Relaxed structures from a DFT study of interstitial H in amorphous In-Ga-Zn oxide (In:Ga:Zn = 1:1:4)

They can include metastable forms and reference structures, such as a clean host or a free molecule. Learned potentials proposed many of the starting structures, and made any amorphous part.

A periodic cell (Ga12HIn12O84Zn48, charge +1), relaxed in HSE06:
157
Lattice="12.5209 0 0 0 12.5209 0 0 0 12.5209" pbc="T T T"
O 5.926 4.488 0.156
Zn 11.899 8.076 0.158
Zn 11.191 2.071 0.285
Ga 7.391 7.672 0.325
O 8.66 9 0.333
Zn 7.725 10.657 0.25
O 3.034 3.64 0.427
O 5.27 1.079 0.636
In 9.856 5.3 0.613
O 5.782 8.519 0.679
Ga 3.662 1.918 0.785
O 8.413 3.831 0.886
O 0.378 2.677 1.143
In 1.934 9.371 1.08
In 1.124 0.523 1.31
O 0.821 5.408 1.286
O 8.182 6.512 1.56
O 12.448 8.647 1.915
O 2.091 11.22 1.864
In 9.266 0 2.006
O 7.456 11.305 2.031
O 10.917 11.273 1.973
Zn 6.275 0.386 2.099
O 10.411 1.763 2.056
In 6.643 4.817 2.065
Ga 12.409 4.158 2.232
O 2.83 1.36 2.347
O 2.928 8.04 2.273
Zn 1.462 6.774 2.444
O 10.714 4.848 2.505
Zn 8.877 2.897 2.576
In 4.951 8.348 2.637
Ga 11.33 9.761 2.83
O 7.856 1.232 2.967
Zn 8.642 7.677 3.038
O 5.401 6.299 3.1
O 5.051 3.512 3.192
Zn 3.366 11.649 3.265
O 0.397 0.59 3.473
O 6.855 8.54 3.541
O 5.002 0.231 3.64
O 7.986 4.293 3.63
O 9.707 9.24 3.638
Zn 7.81 10.2 3.566
Zn 11.386 1.766 3.823
Zn 1.816 2.069 3.777
O 0.358 3.357 3.853
Ga 4.921 1.996 4.17
Zn 4.351 5.046 4.189
Zn 9.734 5.216 4.181
O 0.684 6.52 4.164
O 4.412 10.024 4.189
O 12.26 10.049 4.432
Zn 6.655 6.968 4.717
Ga 0.537 11.715 4.685
O 8.693 6.762 4.778
Zn 8.254 0.968 4.892
O 9.892 2.088 4.928
Zn 0.36 8.186 5.028
Zn 5.648 11.389 4.989
O 7.591 11.396 5.033
O 2.348 11.629 5.068
O 3.278 2.046 5.243
O 6.367 2.158 5.342
Zn 7.031 3.994 5.293
In 0.453 4.83 5.34
O 2.786 4.867 5.375
Zn 10.307 9.25 5.484
O 5.7 5.445 5.676
Zn 3.141 9.836 5.733
O 10.924 4.922 5.808
O 12.174 12.434 6.108
O 1.898 8.432 6.186
Zn 3.213 0.309 6.382
Zn 9.894 3.319 6.402
Zn 2.554 6.595 6.425
O 11.401 7.98 6.355
Ga 2.754 3.35 6.463
O 5.133 0.008 6.673
O 8.226 4.425 6.736
Zn 8.417 6.37 6.668
O 0.903 3.109 6.785
O 8.156 0.67 6.918
Zn 8.118 11.201 6.911
Ga 6.412 1.316 7.004
O 6.855 7.594 6.954
O 9.974 10.385 7.098
O 0.898 5.832 7.268
Ga 5.584 6.292 7.323
Zn 0.392 1.312 7.357
In 11.271 6.23 7.511
Ga 11.53 11.387 7.504
O 3.98 7.047 7.561
O 3.51 10.418 7.673
Zn 0.814 8.399 7.91
O 2.204 0.705 8.004
O 0.273 10.276 8.127
O 3.182 3.594 8.211
O 6.739 10.648 8.156
Zn 9.61 0.894 8.296
O 6.271 2.526 8.299
O 9.758 2.768 8.264
O 9.362 6.768 8.286
Zn 10.164 8.717 8.449
Zn 4.994 11.49 8.423
Zn 7.879 3.577 8.483
Zn 6.913 8.719 8.537
Zn 1.93 11.272 8.505
O 11.606 0.413 8.588
Zn 3.757 8.669 8.6
In 1.122 4.295 8.799
O 6.095 5.467 8.891
Zn 5.024 3.828 8.978
O 11.584 4.846 9.072
O 11.802 7.781 9.108
O 2.061 8.501 9.521
O 8.647 9.088 9.614
O 9.006 12.198 9.609
Zn 8.309 6.156 9.783
O 5.348 8.582 9.776
In 2.969 1.746 9.857
Zn 7.736 10.84 9.86
O 4.341 0.057 9.988
In 10.415 3.528 10.128
O 1.051 2.612 10.193
O 8.458 4.287 10.275
O 1.297 11.494 10.346
Zn 12.469 0.542 10.437
Zn 5.537 6.712 10.427
Zn 0.498 9.606 10.375
Zn 11.868 6.315 10.46
O 4.392 3.089 10.631
O 1.163 5.468 10.617
Zn 2.29 7.061 10.869
O 10.479 1.68 11.014
Ga 8.92 0.71 11.097
O 7.374 1.625 11.213
O 3.928 6.113 11.222
O 7.308 6.896 11.205
Zn 9.647 8.674 11.233
H 2.939 9.454 11.189
Zn 5.786 0.528 11.323
Zn 2.965 11.783 11.319
O 6.485 11.078 11.353
Zn 5.333 9.493 11.532
O 11.35 9.662 11.473
Zn 7.35 3.451 11.799
Ga 4.284 4.462 11.904
O 10.583 6.879 11.868
O 3.411 9.961 11.875
O 11.264 4.121 12.007
O 1.211 8.283 12.017
O 2.578 0.967 12.098
In 1.058 3.989 12.122
O 12.22 0.254 12.38
Zn 11.058 11.234 12.491
O 9.207 12.05 12.479

A periodic cell (Ga12HIn12O84Zn48, charge +1), relaxed in r2SCAN:
157
Lattice="12.5209 0 0 0 12.5209 0 0 0 12.5209" pbc="T T T"
O 12.238 0.121 0.066
O 5.992 4.574 0.115
Zn 11.941 8.019 0.146
O 8.717 9.137 0.162
Zn 11.239 2.101 0.311
Ga 7.463 7.739 0.281
Zn 7.414 10.631 0.29
O 3.091 3.741 0.432
O 5.354 1.194 0.589
In 9.857 5.262 0.595
Ga 3.734 2.017 0.747
O 5.91 8.659 0.671
H 11.721 12.059 0.67
O 8.402 3.805 0.957
In 2.096 9.493 0.999
O 0.437 2.714 1.137
O 0.776 5.491 1.252
In 1.288 0.618 1.36
O 8.234 6.567 1.512
O 10.826 11.167 1.808
O 12.457 8.602 1.898
In 9.231 0.04 1.979
Zn 6.264 0.446 2.086
O 10.445 1.748 2.055
In 6.672 4.832 2.073
O 2.003 11.261 2.064
O 7.416 11.324 2.051
Ga 12.444 4.207 2.231
O 2.946 8.085 2.256
O 2.969 1.525 2.374
Zn 1.346 6.947 2.4
O 10.709 4.825 2.511
In 4.97 8.383 2.617
Zn 8.967 2.958 2.702
Ga 11.388 9.763 2.828
O 7.845 1.299 2.951
Zn 8.64 7.671 3.008
O 5.446 6.342 3.11
O 5.133 3.568 3.208
Zn 3.42 11.598 3.31
O 0.462 0.683 3.446
O 5.025 0.233 3.633
O 6.898 8.556 3.554
O 9.718 9.238 3.556
Zn 7.85 10.224 3.574
O 8.049 4.446 3.688
Zn 1.868 2.163 3.787
Zn 11.428 1.774 3.853
O 0.38 3.406 3.853
Ga 4.918 2.014 4.132
O 0.613 6.58 4.131
Zn 4.372 5.103 4.181
Zn 9.804 5.313 4.208
O 4.452 10.029 4.226
O 12.386 10.104 4.34
Ga 0.614 11.765 4.618
O 9.854 2.167 4.829
Zn 6.641 7.075 4.798
Zn 8.237 0.974 4.868
O 8.864 6.977 4.891
Zn 0.383 8.278 5.001
Zn 5.664 11.408 5.009
O 7.604 11.438 5.012
O 2.397 11.678 5.111
O 3.312 2.084 5.241
O 6.378 2.165 5.324
Zn 7.03 3.997 5.286
In 0.485 4.892 5.336
O 2.815 4.915 5.361
Zn 9.998 8.741 5.422
O 5.729 5.475 5.689
O 10.933 4.92 5.809
Zn 3.153 9.878 5.774
O 12.119 0.014 5.957
O 1.947 8.436 6.141
O 11.443 7.97 6.334
Zn 3.216 0.365 6.422
Zn 9.916 3.306 6.38
Zn 2.598 6.637 6.422
Ga 2.786 3.39 6.463
O 5.131 0.023 6.67
Zn 8.371 6.296 6.696
O 0.935 3.134 6.784
O 8.233 4.371 6.756
O 8.177 0.676 6.893
O 6.841 7.606 6.91
Zn 8.143 11.179 6.882
Ga 6.421 1.318 6.991
O 9.936 10.294 6.966
Zn 0.368 1.321 7.326
O 0.926 5.885 7.261
Ga 11.504 11.333 7.253
Ga 5.577 6.295 7.356
In 11.265 6.229 7.516
O 3.974 7.028 7.651
O 3.509 10.445 7.711
O 0.345 10.322 7.82
Zn 0.781 8.428 7.859
O 2.168 0.74 8.019
O 6.736 10.685 8.122
Zn 9.637 0.821 8.234
O 9.834 2.71 8.242
O 3.265 3.649 8.197
O 6.305 2.509 8.314
O 9.339 6.749 8.276
Zn 10.167 8.773 8.363
Zn 4.991 11.52 8.444
O 11.574 0.298 8.48
Zn 7.954 3.464 8.51
Zn 6.898 8.753 8.491
Zn 1.879 11.298 8.484
Zn 3.728 8.702 8.641
In 1.204 4.402 8.806
O 6.184 5.501 8.923
Zn 5.093 3.842 8.991
O 11.619 4.86 9.084
O 11.757 7.806 9.053
O 1.988 8.492 9.445
O 8.623 9.1 9.515
O 9.062 12.146 9.601
Zn 8.253 6.022 9.699
O 5.355 8.625 9.766
In 2.95 1.792 9.869
Zn 7.727 10.836 9.854
O 4.315 0.108 9.973
In 10.525 3.451 10.108
O 1.144 2.817 10.232
O 8.532 4.203 10.292
O 1.201 11.489 10.344
Zn 12.149 0.166 10.433
Zn 11.909 6.38 10.417
Zn 5.611 6.792 10.45
Zn 0.618 9.563 10.499
O 4.445 3.12 10.645
O 1.19 5.604 10.632
Zn 2.363 7.172 10.874
O 10.638 1.528 10.996
Zn 9.597 8.383 11.015
Ga 8.955 0.693 11.064
O 7.425 1.645 11.139
O 3.987 6.197 11.208
O 7.43 6.948 11.164
Zn 5.791 0.569 11.271
O 6.422 11.119 11.266
Zn 2.946 11.777 11.319
O 11.304 9.509 11.353
Zn 5.144 9.568 11.495
Zn 7.371 3.428 11.83
O 10.596 6.827 11.847
Ga 4.337 4.535 11.876
O 11.248 4.033 12.025
O 1.239 8.32 12.028
O 2.592 1.017 12.116
In 1.108 4.064 12.105
O 3.517 10.22 12.175
Zn 10.276 10.531 12.514
O 9.065 12.048 12.473

A periodic cell (Ga12HIn12O84Zn48, charge +1), relaxed in HSE06:
157
Lattice="12.5209 0 0 0 12.5209 0 0 0 12.5209" pbc="T T T"
Zn 10.281 10.525 0.017
O 12.237 0.132 0.086
O 5.986 4.553 0.133
O 8.722 9.131 0.144
Zn 11.949 8.027 0.158
Zn 11.247 2.114 0.305
Ga 7.471 7.735 0.261
Zn 7.426 10.623 0.289
O 3.093 3.732 0.418
O 5.339 1.182 0.595
In 9.872 5.269 0.602
Ga 3.727 2.011 0.749
O 5.926 8.658 0.67
H 11.716 12.083 0.689
O 8.411 3.831 0.949
In 2.133 9.497 0.999
O 0.437 2.725 1.132
O 0.801 5.489 1.257
In 1.293 0.614 1.364
O 8.239 6.577 1.498
O 10.818 11.172 1.824
O 12.435 8.591 1.921
In 9.232 0.044 1.962
O 10.436 1.748 2.042
O 2.017 11.261 2.046
O 7.428 11.33 2.042
Zn 6.26 0.442 2.093
In 6.674 4.841 2.068
Ga 12.454 4.217 2.225
O 2.963 8.094 2.253
O 2.95 1.535 2.367
Zn 1.334 6.963 2.411
O 10.727 4.847 2.502
In 4.982 8.365 2.599
Zn 8.947 2.948 2.676
Ga 11.383 9.766 2.838
O 7.856 1.285 2.942
Zn 8.626 7.681 2.999
O 5.452 6.34 3.093
O 5.141 3.565 3.221
Zn 3.414 11.579 3.327
O 0.459 0.676 3.447
O 6.885 8.563 3.547
O 5.012 0.243 3.632
O 9.711 9.242 3.554
Zn 7.844 10.231 3.567
O 8.047 4.439 3.668
Zn 11.425 1.79 3.826
Zn 1.86 2.16 3.79
O 0.379 3.416 3.847
Ga 4.913 2.016 4.143
Zn 4.377 5.103 4.176
Zn 9.802 5.304 4.202
O 0.63 6.584 4.154
O 4.446 10.027 4.238
O 12.381 10.106 4.342
Ga 0.607 11.765 4.623
O 9.863 2.155 4.833
Zn 6.649 7.087 4.799
Zn 8.243 0.975 4.866
O 8.85 6.968 4.873
Zn 0.366 8.276 5.034
Zn 5.653 11.418 5.011
O 7.592 11.438 5.008
O 2.386 11.677 5.118
O 3.308 2.091 5.247
O 6.378 2.161 5.322
Zn 7.023 3.999 5.266
In 0.479 4.89 5.333
O 2.81 4.917 5.354
Zn 9.984 8.736 5.412
O 5.735 5.489 5.677
O 10.937 4.924 5.81
Zn 3.143 9.874 5.785
O 12.128 -0.001 5.971
O 1.927 8.441 6.169
O 11.407 7.958 6.347
Zn 3.214 0.371 6.424
Zn 9.917 3.306 6.376
Zn 2.58 6.634 6.426
Ga 2.769 3.401 6.456
O 5.13 0.032 6.677
O 8.229 4.363 6.735
Zn 8.379 6.286 6.69
O 0.928 3.129 6.772
O 8.173 0.676 6.894
O 6.855 7.603 6.909
Zn 8.139 11.186 6.875
Ga 6.424 1.32 6.985
O 9.936 10.301 6.96
Zn 0.373 1.313 7.328
O 0.919 5.859 7.262
Ga 5.578 6.307 7.339
Ga 11.501 11.33 7.261
In 11.274 6.213 7.524
O 3.984 7.053 7.612
O 3.501 10.451 7.722
Zn 0.779 8.432 7.894
O 0.325 10.319 7.858
O 2.172 0.744 8.028
O 6.739 10.685 8.125
Zn 9.636 0.828 8.237
O 9.833 2.715 8.245
O 3.249 3.665 8.183
O 6.303 2.51 8.302
O 9.348 6.722 8.269
Zn 10.172 8.75 8.331
Zn 4.989 11.52 8.442
O 11.57 0.295 8.479
Zn 7.954 3.464 8.492
Zn 6.898 8.755 8.491
Zn 1.868 11.306 8.49
Zn 3.719 8.7 8.641
In 1.204 4.392 8.812
O 6.164 5.505 8.902
Zn 5.081 3.836 8.971
O 11.625 4.837 9.085
O 11.751 7.777 9.053
O 1.991 8.483 9.469
O 8.641 9.085 9.504
O 9.055 12.161 9.603
Zn 8.246 6.022 9.697
O 5.351 8.622 9.761
Zn 7.747 10.826 9.845
In 2.958 1.794 9.881
O 4.314 0.119 9.98
In 10.509 3.454 10.109
O 1.17 2.821 10.236
O 8.528 4.2 10.276
Zn 12.149 0.172 10.43
Zn 11.904 6.354 10.42
Zn 5.595 6.787 10.431
O 1.201 11.495 10.356
Zn 0.642 9.572 10.529
O 4.437 3.132 10.632
O 1.189 5.588 10.636
Zn 2.353 7.159 10.899
O 10.635 1.535 10.993
Zn 9.633 8.397 11.008
Ga 8.957 0.693 11.068
O 7.434 1.642 11.163
O 3.99 6.192 11.225
O 7.413 6.939 11.155
Zn 5.801 0.563 11.283
O 6.44 11.114 11.264
Zn 2.95 11.783 11.321
O 11.319 9.513 11.372
Zn 5.157 9.575 11.492
Zn 7.382 3.436 11.829
Ga 4.341 4.529 11.878
O 10.607 6.824 11.857
O 11.241 4.041 12.015
O 2.587 1.015 12.124
In 1.119 4.062 12.109
O 1.251 8.329 12.057
O 3.522 10.219 12.164
O 9.078 12.047 12.471

A periodic cell (Ga12HIn12O84Zn48, charge -1), relaxed in r2SCAN:
157
Lattice="12.5209 0 0 0 12.5209 0 0 0 12.5209" pbc="T T T"
Zn 11.218 2.058 0.231
O 5.957 4.476 0.155
O 8.763 9.075 0.186
Zn 7.624 10.639 0.221
Ga 7.487 7.735 0.259
O 3.022 3.643 0.436
O 5.237 1.06 0.618
Ga 3.623 1.889 0.738
O 5.917 8.64 0.688
Zn 12.133 7.119 0.752
O 8.504 3.92 0.926
In 10.016 5.376 0.86
In 1.919 9.327 0.975
O 0.433 2.653 1.129
In 1.088 0.453 1.277
O 0.811 5.466 1.332
O 8.076 6.593 1.613
O 10.896 11.234 1.925
In 9.235 0.003 1.984
O 10.447 1.71 2.025
O 0.006 8.581 2.006
O 1.925 11.143 1.971
O 7.423 11.298 2.018
Zn 6.264 0.405 2.067
In 6.682 4.867 2.062
O 3.021 8 2.156
O 2.839 1.267 2.307
Ga 12.484 4.075 2.261
Zn 8.97 2.926 2.606
Zn 1.794 6.645 2.554
In 5.014 8.405 2.603
O 10.758 4.57 2.707
Ga 11.352 9.727 2.782
O 7.836 1.274 2.934
O 5.395 6.33 3.129
Zn 8.616 7.676 3.085
O 5.066 3.52 3.178
Zn 3.337 11.678 3.198
O 0.388 0.586 3.426
O 5.011 0.24 3.624
O 7.995 4.309 3.649
O 6.851 8.578 3.644
O 9.692 9.248 3.579
Zn 7.829 10.222 3.557
Zn 11.392 1.733 3.838
Zn 1.87 1.984 3.765
O 0.472 3.298 3.872
O 0.796 6.447 4.125
O 4.406 10.072 4.133
Ga 4.966 2.004 4.16
Zn 4.373 5.047 4.185
Zn 9.726 5.202 4.27
O 12.225 10.089 4.415
Ga 0.53 11.734 4.674
O 8.684 6.765 4.818
Zn 6.621 6.991 4.78
Zn 8.243 0.983 4.86
O 9.857 2.144 4.859
Zn 0.412 8.188 4.857
Zn 5.647 11.402 4.962
O 7.593 11.434 5.011
O 2.347 11.677 5.057
O 3.315 2.031 5.221
Zn 7.051 4.002 5.306
In 0.479 4.787 5.34
O 6.4 2.162 5.351
O 2.824 4.849 5.353
Zn 10.31 9.223 5.419
O 5.693 5.414 5.695
Zn 3.157 9.874 5.689
O 10.952 4.873 5.817
O 12.069 0.087 5.983
O 1.962 8.414 6.021
O 11.428 7.88 6.068
Zn 3.217 0.327 6.382
Ga 2.792 3.334 6.447
Zn 9.911 3.287 6.411
Zn 2.59 6.601 6.352
O 5.14 0.033 6.661
O 8.252 4.426 6.748
Zn 8.379 6.376 6.712
O 0.935 3.101 6.791
O 8.204 0.67 6.891
Zn 8.115 11.2 6.896
Ga 6.455 1.312 7.021
O 6.793 7.564 6.966
O 9.974 10.373 7.013
O 0.941 5.862 7.206
Ga 11.534 11.399 7.313
Zn 0.373 1.32 7.38
Ga 5.534 6.237 7.36
In 11.295 6.295 7.418
O 0.478 10.401 7.531
O 3.941 7.029 7.592
O 3.552 10.372 7.633
Zn 0.896 8.517 7.753
O 2.185 0.713 7.994
O 6.694 10.645 8.081
O 3.244 3.609 8.174
O 9.405 6.864 8.223
Zn 9.605 0.915 8.326
O 6.365 2.499 8.343
O 9.838 2.779 8.263
Zn 10.126 8.788 8.406
Zn 1.965 11.252 8.426
Zn 4.975 11.501 8.411
Zn 7.897 3.693 8.535
Zn 6.877 8.713 8.534
O 11.573 0.289 8.566
Zn 3.753 8.66 8.65
In 1.202 4.392 8.767
O 11.868 7.971 8.839
O 6.046 5.378 8.895
Zn 5.034 3.724 9.004
O 11.64 4.957 9.033
O 2.005 8.437 9.461
O 8.587 9.197 9.512
O 8.858 12.273 9.602
O 5.339 8.562 9.801
Zn 7.607 10.89 9.835
In 2.887 1.681 9.909
O 4.321 0.035 9.965
Zn 8.688 6.324 9.972
In 10.524 3.585 10.122
O 1.13 2.803 10.174
Zn 12.099 6.585 10.246
O 8.551 4.368 10.261
O 1.361 11.345 10.254
Zn 5.606 6.662 10.409
Zn 12.205 12.396 10.396
Zn 0.615 9.462 10.511
O 1.216 5.58 10.602
O 4.372 3.027 10.663
Zn 2.389 7.14 10.917
O 10.337 7.146 10.925
O 11.356 10.232 10.933
O 10.4 1.714 11.006
Ga 8.841 0.772 11.111
Zn 9.785 9.111 11.076
O 7.334 6.881 11.194
Zn 5.749 0.572 11.293
O 7.316 1.717 11.275
O 3.981 6.124 11.265
O 6.391 11.095 11.334
Zn 2.996 11.634 11.343
Zn 5.152 9.497 11.566
Zn 7.476 3.571 11.802
Ga 4.31 4.436 11.905
H 10.348 6.955 11.89
O 2.557 0.899 12.047
In 1.049 3.983 12.039
O 11.356 4.102 12.02
O 0.95 8.08 12.034
O 3.375 9.96 12.101
O 12.188 0.229 12.324
Zn 10.981 11.21 12.516
O 9.129 12.058 12.459

A periodic cell (Ga12HIn12O84Zn48, charge -1), relaxed in HSE06:
157
Lattice="12.5209 0 0 0 12.5209 0 0 0 12.5209" pbc="T T T"
Zn 10.975 11.225 0.012
Zn 11.227 2.063 0.224
O 5.951 4.462 0.17
Ga 7.495 7.734 0.248
O 8.763 9.075 0.163
Zn 7.631 10.638 0.23
O 3.02 3.634 0.418
O 5.225 1.055 0.627
Ga 3.616 1.886 0.744
O 5.928 8.636 0.691
Zn 12.141 7.13 0.763
O 8.514 3.945 0.909
In 10.032 5.377 0.856
In 1.938 9.329 0.996
O 0.435 2.662 1.123
In 1.09 0.456 1.28
O 0.825 5.471 1.337
O 8.069 6.603 1.608
O 10.871 11.233 1.94
In 9.232 0.008 1.975
O 10.436 1.711 2.012
O 0.006 8.597 2.014
O 1.92 11.149 1.964
O 7.432 11.303 2.021
Zn 6.259 0.402 2.077
In 6.69 4.891 2.05
O 3.029 8.008 2.178
O 2.821 1.274 2.302
Ga 12.492 4.085 2.25
Zn 8.947 2.922 2.565
Zn 1.791 6.652 2.565
In 5.024 8.39 2.59
O 10.767 4.57 2.696
Ga 11.347 9.732 2.786
O 7.844 1.265 2.928
O 5.399 6.328 3.117
Zn 8.609 7.678 3.088
O 5.062 3.509 3.187
Zn 3.327 11.657 3.215
O 0.381 0.586 3.428
O 4.998 0.246 3.624
O 7.984 4.296 3.623
O 6.839 8.583 3.64
O 9.69 9.248 3.58
Zn 7.828 10.222 3.559
Zn 11.385 1.758 3.809
Zn 1.862 1.983 3.767
O 0.472 3.309 3.861
O 0.798 6.446 4.138
O 4.401 10.071 4.142
Ga 4.956 2.002 4.17
Zn 4.387 5.037 4.183
Zn 9.722 5.179 4.26
O 12.209 10.099 4.422
Ga 0.521 11.742 4.676
O 8.666 6.736 4.797
Zn 6.621 6.995 4.776
Zn 8.246 0.99 4.86
O 9.869 2.127 4.874
Zn 0.392 8.175 4.886
Zn 5.638 11.412 4.964
O 7.585 11.435 5.011
O 2.334 11.677 5.066
O 3.308 2.036 5.228
O 6.397 2.158 5.348
Zn 7.048 4.001 5.288
In 0.473 4.783 5.334
O 2.819 4.854 5.337
Zn 10.336 9.264 5.413
O 5.698 5.42 5.689
Zn 3.147 9.87 5.698
O 10.957 4.872 5.813
O 12.088 0.078 6.005
O 1.942 8.418 6.035
O 11.391 7.874 6.072
Zn 3.214 0.335 6.387
Zn 9.916 3.285 6.415
Ga 2.777 3.35 6.435
Zn 2.574 6.598 6.35
O 5.139 0.042 6.668
O 8.251 4.413 6.731
Zn 8.383 6.364 6.699
O 0.932 3.096 6.78
O 8.198 0.673 6.897
Zn 8.113 11.209 6.892
Ga 6.456 1.317 7.016
O 6.806 7.56 6.964
O 9.982 10.388 7.012
O 0.935 5.84 7.199
Ga 5.535 6.249 7.346
Ga 11.54 11.401 7.328
Zn 0.387 1.315 7.395
In 11.303 6.281 7.413
O 3.955 7.065 7.538
O 0.466 10.398 7.579
O 3.549 10.379 7.639
Zn 0.9 8.52 7.779
O 2.197 0.72 8.012
O 3.231 3.654 8.149
O 6.698 10.65 8.086
O 9.414 6.839 8.208
Zn 9.61 0.914 8.335
O 6.357 2.508 8.329
O 9.835 2.777 8.27
Zn 10.127 8.761 8.37
Zn 1.966 11.26 8.437
Zn 4.974 11.503 8.411
Zn 7.903 3.679 8.52
Zn 6.876 8.719 8.529
O 11.576 0.283 8.579
Zn 3.751 8.657 8.647
In 1.207 4.384 8.766
O 11.866 7.939 8.826
O 6.017 5.391 8.882
Zn 5.019 3.728 8.982
O 11.646 4.93 9.019
O 2.013 8.424 9.474
O 8.605 9.192 9.494
O 8.853 12.286 9.614
O 5.337 8.564 9.798
Zn 7.624 10.884 9.831
In 2.897 1.675 9.939
O 4.321 0.036 9.976
Zn 8.688 6.325 9.969
In 10.513 3.589 10.122
O 1.161 2.81 10.173
O 8.549 4.369 10.246
Zn 12.087 6.554 10.227
O 1.379 11.329 10.271
Zn 5.599 6.663 10.401
Zn 12.211 12.343 10.404
Zn 0.64 9.459 10.543
O 4.364 3.041 10.647
O 1.212 5.57 10.599
Zn 2.382 7.123 10.934
O 10.34 7.143 10.918
O 10.378 1.735 11.016
O 11.372 10.237 10.956
Ga 8.836 0.779 11.119
Zn 9.798 9.109 11.06
O 7.329 6.883 11.187
Zn 5.755 0.561 11.311
O 7.313 1.716 11.288
O 3.985 6.12 11.28
O 6.407 11.089 11.333
Zn 3.007 11.631 11.356
Zn 5.158 9.501 11.571
Zn 7.478 3.575 11.797
Ga 4.312 4.431 11.905
H 10.342 6.953 11.876
In 1.051 3.978 12.031
O 11.372 4.106 12.002
O 2.557 0.897 12.053
O 0.974 8.093 12.062
O 3.39 9.968 12.135
O 12.194 0.23 12.333
O 9.128 12.068 12.464

A periodic cell (Ga12HIn12O84Zn48, charge -1), relaxed in r2SCAN:
157
Lattice="12.5209 0 0 0 12.5209 0 0 0 12.5209" pbc="T T T"
O 5.917 4.513 0.149
Zn 12.013 8.051 0.13
O 9.138 12.004 0.185
Ga 7.441 7.675 0.28
O 8.618 9.09 0.346
Zn 11.12 1.969 0.382
O 2.955 3.604 0.362
Zn 7.543 10.7 0.427
O 5.106 1.129 0.556
Ga 3.427 1.816 0.639
In 9.862 5.33 0.576
O 5.756 8.32 0.558
O 8.431 3.82 0.831
In 2.243 9.34 0.934
O 0.239 2.716 1.103
O 0.868 5.434 1.242
In 0.8 0.234 1.474
O 8.227 6.532 1.549
O 11.47 11.299 1.821
O 0.216 8.468 1.876
O 6.338 10.911 1.926
Zn 6.054 0.316 1.996
O 10.36 1.61 2.149
In 6.658 4.882 2.055
O 1.85 11.021 2.115
O 2.593 1.215 2.182
Ga 12.431 4.216 2.21
O 3.096 8.024 2.267
In 9.425 12.226 2.328
Zn 8.715 2.712 2.433
Zn 1.546 6.839 2.366
O 10.732 4.882 2.46
In 5.114 8.581 2.568
Ga 11.913 9.812 2.722
O 7.689 1.078 2.817
Zn 8.697 7.751 3.006
O 5.506 6.419 3.132
O 5.039 3.608 3.208
H 9.639 9.948 3.238
Zn 3.294 11.633 3.251
Zn 7.594 10.542 3.351
O 10.153 9.113 3.467
O 4.845 0.308 3.65
O 0.341 0.627 3.598
O 7.996 4.194 3.571
O 7.027 8.68 3.56
Zn 1.816 2.061 3.697
O 0.358 3.357 3.819
Zn 11.326 1.814 3.897
Ga 4.945 2.067 4.148
Zn 9.711 5.145 4.105
O 0.693 6.476 4.056
Zn 4.382 5.181 4.181
O 4.396 10.061 4.213
O 12.383 10.079 4.502
O 8.71 6.733 4.691
Zn 6.68 7.066 4.692
Zn 8.152 0.951 4.799
Ga 0.555 11.785 4.84
O 9.77 2.08 4.924
Zn 0.459 8.097 4.983
Zn 5.533 11.467 4.994
O 7.453 11.501 5.032
O 2.36 11.673 5.149
O 3.263 2.099 5.182
O 6.409 2.153 5.317
Zn 7.054 4.014 5.261
In 0.456 4.84 5.304
O 2.814 4.925 5.356
Zn 10.575 9.409 5.464
O 5.737 5.461 5.676
Zn 3.162 9.838 5.744
O 10.907 4.886 5.759
O 12.062 0.035 6.144
O 1.956 8.406 6.141
O 11.482 7.962 6.278
Zn 3.217 0.404 6.382
Zn 9.867 3.293 6.399
Ga 2.772 3.395 6.422
Zn 2.597 6.597 6.471
Zn 8.435 6.404 6.577
O 5.108 0.059 6.692
O 8.238 4.449 6.721
O 0.915 3.127 6.753
Zn 8.111 11.191 6.843
O 6.868 7.646 6.905
O 8.156 0.649 7.001
Ga 6.43 1.325 7.012
O 9.987 10.403 7.08
O 0.892 5.852 7.217
Ga 5.627 6.318 7.317
Zn 0.363 1.373 7.414
In 11.243 6.235 7.463
O 4.007 7.014 7.632
Ga 11.511 11.46 7.56
O 3.57 10.381 7.662
Zn 0.739 8.413 7.838
O 0.348 10.328 7.827
O 2.178 0.718 7.99
O 6.241 2.595 8.248
O 3.202 3.621 8.177
O 9.323 6.8 8.221
O 6.787 10.653 8.15
O 9.747 2.724 8.258
Zn 9.54 0.861 8.438
Zn 1.97 11.238 8.422
Zn 5.037 11.475 8.407
Zn 7.871 3.584 8.458
Zn 6.926 8.725 8.542
Zn 10.139 8.72 8.483
O 11.619 0.446 8.687
Zn 3.771 8.668 8.652
In 1.102 4.312 8.75
O 6.172 5.517 8.895
Zn 5.029 3.918 8.968
O 11.544 4.838 8.998
O 11.754 7.763 9.067
O 2.001 8.423 9.37
O 8.648 9.102 9.635
Zn 8.251 6.122 9.672
In 2.995 1.753 9.801
O 5.376 8.591 9.792
O 9.098 12.168 9.811
O 4.365 0.044 9.897
Zn 7.747 10.853 9.886
O 0.988 2.602 10.101
In 10.398 3.515 10.113
O 8.423 4.27 10.242
O 1.334 11.408 10.255
Zn 0.18 0.557 10.425
O 1.167 5.485 10.545
Zn 11.814 6.264 10.47
Zn 5.573 6.747 10.515
Zn 0.672 9.545 10.459
O 4.416 3.112 10.586
Zn 2.335 7.058 10.761
O 7.275 1.603 11.227
O 10.24 1.821 11.238
O 3.935 6.071 11.158
O 7.389 6.857 11.18
Zn 5.703 0.483 11.316
Ga 8.819 0.679 11.305
Zn 9.663 8.724 11.269
O 6.502 11.1 11.337
Zn 3.014 11.7 11.26
O 11.412 9.652 11.453
Zn 5.274 9.543 11.566
O 2.487 0.959 11.809
Zn 7.32 3.443 11.77
O 11.31 4.363 11.834
Ga 4.266 4.429 11.903
O 10.582 6.981 11.891
O 1.296 8.255 11.937
In 0.99 3.996 12.064
O 3.605 10.202 12.178
O 12.18 0.281 12.265
Zn 10.991 11.25 12.365
